Relaxed structures from a DFT study of F on O's site in Al2O3 (R-3c)

They can include metastable forms, forms that only their symmetry keeps from distorting, and reference structures, such as a clean host or a free molecule. Many lattices were held, and may come from another functional. Learned potentials proposed many of the starting structures, and made any amorphous part.

A supercell with the defect (76 Al, 1 F and 113 O atoms, net moment 1 μB), relaxed in HSE06:
190
Lattice="4.7596 10.9917 -4.3321 7.1393 -9.6178 -4.3321 -11.8989 -1.374 -4.3321" pbc="T T T"
Al -0.002 -0.002 -11.071
Al 0.002 -2.75 -10.595
Al -2.38 1.376 -10.591
Al 2.374 1.372 -10.587
O -3.107 -5.389 -9.75
O -0.921 -4.127 -9.755
O -3.102 -2.869 -9.762
O -0.731 -1.265 -9.752
O -0.922 4.119 -9.751
O -3.112 5.382 -9.75
O 1.645 -2.856 -9.746
O 4.026 -1.257 -9.745
O -3.3 0.001 -9.749
O 1.454 -0.003 -9.748
O 6.206 0.004 -9.733
O -0.733 1.259 -9.742
O 4.023 1.263 -9.742
O -3.106 2.858 -9.745
O 1.651 2.857 -9.747
Al -4.762 -5.497 -8.906
Al 0.005 -5.492 -8.908
Al -2.384 -1.379 -8.938
Al 2.377 -1.373 -8.904
Al 7.14 -1.369 -8.904
Al -4.754 2.749 -8.897
Al 0.004 2.748 -8.908
Al 4.758 2.747 -8.899
Al -2.393 6.868 -8.906
Al -4.762 -8.244 -8.423
Al -2.383 -4.142 -8.438
Al 2.381 -4.118 -8.424
Al -4.746 -0.005 -8.411
Al -0.001 0.001 -8.418
Al 4.759 0.002 -8.416
Al 9.52 0.001 -8.429
Al -2.379 4.131 -8.428
Al 2.386 4.117 -8.423
Al -4.767 8.242 -8.428
O -3.844 -9.619 -7.58
O -6.412 -8.356 -7.582
O -1.663 -8.355 -7.579
O -4.033 -6.763 -7.581
O 0.728 -6.758 -7.581
O -6.222 -5.5 -7.584
O -1.457 -5.502 -7.583
O 3.303 -5.48 -7.568
O -4.036 -4.248 -7.592
O 0.733 -4.239 -7.583
O 5.495 -4.215 -7.583
O -1.629 -2.666 -7.603
O -6.421 -2.646 -7.585
O 3.107 -2.631 -7.578
O 7.871 -2.633 -7.582
O -3.838 -1.428 -7.624
O 0.923 -1.373 -7.58
O 5.682 -1.37 -7.579
O 10.443 -1.373 -7.588
O -6.401 -0.122 -7.573
O -1.659 -0.129 -7.563
O 3.111 -0.111 -7.578
O 7.87 -0.109 -7.582
O -4.009 1.477 -7.554
O 0.744 1.492 -7.593
O 5.49 1.488 -7.577
O 10.248 1.485 -7.582
O -6.208 2.743 -7.574
O 3.309 2.748 -7.58
O 8.061 2.748 -7.581
O -1.432 2.775 -7.591
O -4.031 4.017 -7.591
O 0.742 4.022 -7.578
O 5.491 4.01 -7.578
O -6.409 5.609 -7.583
O -1.654 5.61 -7.58
O 3.112 5.607 -7.583
O -3.845 6.871 -7.585
O 0.922 6.863 -7.58
O -6.415 8.132 -7.585
O -1.663 8.127 -7.573
O -4.039 9.728 -7.581
Al -7.142 -6.87 -6.74
Al -2.385 -6.872 -6.736
Al 2.381 -6.868 -6.743
Al -4.78 -2.771 -6.742
Al 0.027 -2.76 -6.741
Al 4.759 -2.74 -6.737
Al 9.523 -2.748 -6.747
Al -7.13 1.367 -6.737
Al -2.311 1.435 -6.73
Al 2.388 1.373 -6.738
Al 7.14 1.374 -6.734
Al -4.759 5.497 -6.74
Al -0.001 5.507 -6.735
Al 4.761 5.496 -6.737
Al -2.398 9.611 -6.726
Al -4.761 -5.506 -6.26
Al -0.001 -5.502 -6.257
Al 4.759 -5.489 -6.253
Al -2.353 -1.501 -6.335
Al -7.163 -1.387 -6.258
Al 2.384 -1.369 -6.255
Al 7.139 -1.375 -6.259
Al -9.513 2.745 -6.258
Al 4.767 2.749 -6.251
Al 0.052 2.788 -6.258
Al -2.38 6.881 -6.261
Al 2.382 6.877 -6.257
Al 7.136 6.869 -6.258
Al 2.378 -9.62 -6.226
Al -4.743 2.746 -6.245
O 4.031 -9.725 -5.415
O 1.649 -8.132 -5.411
O 6.408 -8.129 -5.418
O -0.921 -6.874 -5.415
O 3.837 -6.872 -5.42
O -3.108 -5.624 -5.417
O 1.649 -5.609 -5.414
O 6.411 -5.604 -5.413
O -5.503 -4.032 -5.416
O -0.726 -4.016 -5.417
O 4.03 -4.007 -5.413
O -8.081 -2.757 -5.417
O -3.312 -2.824 -5.443
O 1.457 -2.748 -5.418
O 6.217 -2.748 -5.417
O -10.256 -1.487 -5.417
O -5.554 -1.532 -5.389
O -0.742 -1.493 -5.427
O 4.031 -1.485 -5.415
F -3.406 -0.389 -5.427
O -7.875 0.111 -5.412
O 1.658 0.113 -5.414
O 6.413 0.111 -5.418
O -10.441 1.376 -5.412
O -5.681 1.36 -5.404
O -0.818 1.437 -5.412
O 3.848 1.372 -5.411
O -7.865 2.637 -5.412
O 6.418 2.635 -5.405
O 1.689 2.652 -5.418
O -3.103 2.755 -5.419
O -5.488 4.238 -5.416
O 4.042 4.237 -5.412
O -0.71 4.262 -5.414
O -3.306 5.532 -5.41
O 1.47 5.505 -5.411
O 6.219 5.495 -5.414
O -0.726 6.77 -5.417
O 4.032 6.76 -5.419
O 1.652 8.36 -5.413
O 6.4 8.354 -5.421
O 3.833 9.623 -5.425
Al 4.761 -8.241 -4.572
Al -2.38 -4.144 -4.573
Al 2.376 -4.123 -4.573
Al -9.527 -0.005 -4.573
Al -0.008 0.013 -4.586
Al 4.766 -0.002 -4.572
Al 2.396 4.131 -4.569
Al -2.366 4.184 -4.571
Al 4.755 8.246 -4.579
Al -4.884 -0.039 -4.498
Al 2.378 -6.87 -4.091
Al -4.771 -2.773 -4.092
Al 4.754 -2.753 -4.093
Al -0.009 -2.747 -4.093
Al -7.167 1.391 -4.089
Al 2.383 1.377 -4.09
Al -2.36 1.463 -4.095
Al 0.015 5.504 -4.092
Al 4.771 5.496 -4.09
O 3.106 -5.385 -3.251
O 0.918 -4.121 -3.252
O -1.662 -2.856 -3.257
O 3.101 -2.861 -3.252
O 0.719 -1.259 -3.259
O -1.473 0.014 -3.273
O -4.042 1.249 -3.265
O -4.074 -1.285 -3.212
O -6.254 0.007 -3.228
O 3.3 -0.001 -3.247
O 0.737 1.266 -3.239
O -1.638 2.896 -3.238
O 3.118 2.86 -3.244
O 0.932 4.126 -3.248
O 3.118 5.384 -3.25
Al -2.391 -1.364 -2.419
Al 2.367 -1.377 -2.411
Al 0.011 2.755 -2.403
Al -0.004 0.005 -1.934
